Relaxed surfaces of ScMgCo4B4 (Cmmm)

Miller indices refer to the conventional cell with roughly a = 4.9 Å, b = 8.3 Å, c = 4.9 Å. A slab's termination, or an adsorbate's site, needn't be the most stable one. Unless it was free, the lattice is the bulk crystal's, which may come from another functional.

A (010) slab (24 B, 24 Co, 6 Mg and 6 Sc atoms), relaxed in r2SCAN:
60
Lattice="4.8758 0 0 0 9.7473 0 0 0 27.3638" pbc="T T F"
Sc 0 4.844 7.615
Mg 2.438 7.24 7.599
B 0 7.282 8.545
B 0 2.453 8.635
B 2.438 4.91 8.615
B 2.438 9.742 8.855
Co 1.195 1.243 9.526
Co 3.681 1.243 9.526
Co 1.223 3.64 9.515
Co 3.653 3.64 9.515
Co 1.179 8.504 9.52
Co 3.696 8.504 9.52
Co 1.206 6.107 9.58
Co 3.67 6.107 9.58
B 0 0.016 10.597
B 2.438 2.417 10.584
B 0 4.855 10.632
B 2.438 7.342 10.643
Sc 2.438 0.013 11.591
Mg 0 2.435 11.612
Sc 2.438 4.867 11.589
Mg 0 7.325 11.632
B 0 0.005 12.642
B 2.438 2.443 12.597
B 0 4.881 12.623
B 2.438 7.323 12.581
Co 1.219 1.244 13.681
Co 3.657 1.244 13.681
Co 1.217 3.645 13.677
Co 3.659 3.645 13.677
Co 1.219 6.118 13.683
Co 3.657 6.118 13.683
Co 1.221 8.518 13.687
Co 3.655 8.518 13.687
B 2.438 0.007 14.741
B 2.438 4.878 14.722
B 0 2.449 14.783
B 0 7.316 14.767
Mg 2.438 2.452 15.731
Sc 0 4.886 15.773
Mg 2.438 7.308 15.752
Sc 0 9.741 15.775
B 0 2.468 16.72
B 2.438 9.729 16.732
B 2.438 4.889 16.767
B 0 7.29 16.78
Co 1.232 1.233 17.784
Co 3.643 1.233 17.784
Co 1.258 3.63 17.843
Co 3.617 3.63 17.843
Co 1.243 6.116 17.838
Co 3.633 6.116 17.838
Co 1.215 8.514 17.848
Co 3.661 8.514 17.848
B 0 4.869 18.509
B 0 0.036 18.749
B 2.438 7.326 18.729
B 2.438 2.408 18.818
Sc 2.438 9.718 19.749
Mg 0 2.367 19.765

A (010) slab (12 B, 12 Co, 3 Mg and 3 Sc atoms), relaxed in r2SCAN with the first 10 atoms held:
30
Lattice="4.8758 0 0 0 4.8736 0 0 0 26.3801" pbc="T T F"
Sc 2.438 0 11.605
Mg 0 2.437 11.605
B 0 0 12.638
B 2.438 2.437 12.588
Co 1.219 1.239 13.682
Co 3.657 1.239 13.682
Co 1.219 3.635 13.682
Co 3.657 3.635 13.682
B 2.438 0 14.726
B 0 2.437 14.775
Mg 2.438 2.437 7.49
Sc 0 0 7.559
B 0 2.437 8.508
B 2.438 0 8.562
Co 1.217 1.238 9.532
Co 3.659 1.238 9.532
Co 1.217 3.636 9.532
Co 3.659 3.636 9.532
B 0 0 10.595
B 2.438 2.437 10.632
Sc 0 0 15.748
Mg 2.438 2.437 15.749
B 2.438 0 16.806
B 0 2.437 16.814
Co 1.231 1.229 17.84
Co 3.644 1.229 17.84
Co 1.231 3.645 17.84
Co 3.644 3.645 17.84
B 0 0 18.536
B 2.438 2.437 18.643

A (131) slab (20 B, 20 Co, 5 Mg and 5 Sc atoms), relaxed in r2SCAN:
50
Lattice="6.8525 0 0 1.7315 6.6729 0 0 0 24.6342" pbc="T T F"
Co 6.72 0.04 7.549
Co 7.621 3.358 7.55
B 2.637 2.872 7.869
B 3.436 6.231 7.922
Mg 4.246 0.685 7.991
Sc 5.164 3.981 8.016
B 7.404 5.193 8.321
B 6.536 1.87 8.354
Co 1.685 1.357 8.539
Co 2.544 4.665 8.523
Co 3.428 2.662 9.625
Co 4.323 6.004 9.628
B 6.259 5.489 9.848
B 5.373 2.171 9.885
Mg 0.873 3.337 10.145
Sc 1.743 6.667 10.112
B 3.216 4.504 10.448
B 2.33 1.173 10.465
Co 4.274 0.652 10.709
Co 5.169 4.014 10.72
Co 6.04 2.005 11.786
Co 6.882 5.322 11.768
B 1.133 1.483 12.003
B 1.975 4.828 12.039
Sc 3.466 2.66 12.317
Mg 4.332 5.997 12.317
B 4.957 0.492 12.595
B 5.8 3.837 12.631
Co 0.892 3.315 12.848
Co 1.782 6.671 12.866
Co 1.764 1.306 13.915
Co 2.659 4.668 13.925
B 3.717 0.816 14.186
B 4.602 4.147 14.169
Mg 6.06 1.983 14.489
Sc 6.921 5.326 14.522
B 1.559 3.15 14.75
B 2.405 6.504 14.787
Co 3.504 2.658 15.009
Co 4.341 5.989 15.006
Co 4.388 0.655 16.111
Co 5.247 3.963 16.095
B 6.381 0.127 16.313
B 7.249 3.451 16.281
Sc 1.768 1.339 16.618
Mg 2.686 4.635 16.643
B 5.228 5.762 16.713
B 4.295 2.449 16.765
Co 6.164 1.963 17.084
Co 7.065 5.28 17.085

A (130) slab (20 B, 20 Co, 5 Mg and 5 Sc atoms), relaxed in r2SCAN with the first 20 atoms held:
50
Lattice="4.8736 0 0 0 8.4114 0 0 0 26.3919" pbc="T T F"
B 2.437 0.486 11.019
Co 1.239 2.086 11.368
Co 3.635 2.086 11.368
Mg 2.437 6.292 11.368
B 2.437 3.686 11.717
B 0 6.802 12.267
Sc 0 4.172 12.572
Co 1.239 8.378 12.572
Co 3.635 8.378 12.572
B 0 1.542 12.878
B 2.437 4.658 13.428
Mg 2.437 2.052 13.777
Co 1.239 6.258 13.777
Co 3.635 6.258 13.777
B 2.437 7.858 14.125
B 0 2.562 14.675
Co 1.239 4.138 14.981
Co 3.635 4.138 14.981
Sc 0 8.344 14.981
B 0 5.714 15.286
B 0 7.157 7.706
Co 1.255 0.174 7.843
Co 3.619 0.174 7.843
Sc 0 4.146 7.884
B 0 1.625 8.267
B 2.437 4.773 8.716
Mg 2.437 2.164 8.935
Co 1.256 6.322 8.877
Co 3.617 6.322 8.877
B 2.437 8.002 9.306
B 0 2.611 9.855
Sc 0 8.365 10.138
Co 1.236 4.207 10.153
Co 3.638 4.207 10.153
B 0 5.787 10.409
B 2.437 0.4 15.895
Co 1.233 2.021 16.176
Co 3.641 2.021 16.176
Mg 2.437 6.265 16.192
B 2.437 3.634 16.549
B 0 6.658 17.027
Sc 0 4.106 17.384
Co 1.203 8.293 17.437
Co 3.67 8.293 17.437
B 0 1.39 17.53
B 2.437 4.681 18.081
Mg 2.437 1.972 18.482
Co 1.171 6.105 18.536
Co 3.702 6.105 18.536
B 2.437 7.539 18.688
